Relaxed surfaces of ZnPd2Li2 (I4/mmm)

Miller indices refer to the conventional cell with roughly a = 2.9 Å, c = 16.5 Å. A slab's termination, or an adsorbate's site, needn't be the most stable one. Unless it was free, the lattice is the bulk crystal's, which may come from another functional.

A (001) slab (4 Li, 4 Pd and 2 Zn atoms), relaxed in r2SCAN:
10
Lattice="2.9798 0 0 0 2.9798 0 0 0 28.3794" pbc="T T F"
Li 0 0 7.116
Pd 1.49 1.49 8.642
Zn 0 0 10.176
Pd 1.49 1.49 11.708
Li 0 0 13.215
Li 1.49 1.49 15.165
Pd 0 0 16.672
Zn 1.49 1.49 18.203
Pd 0 0 19.738
Li 1.49 1.49 21.264
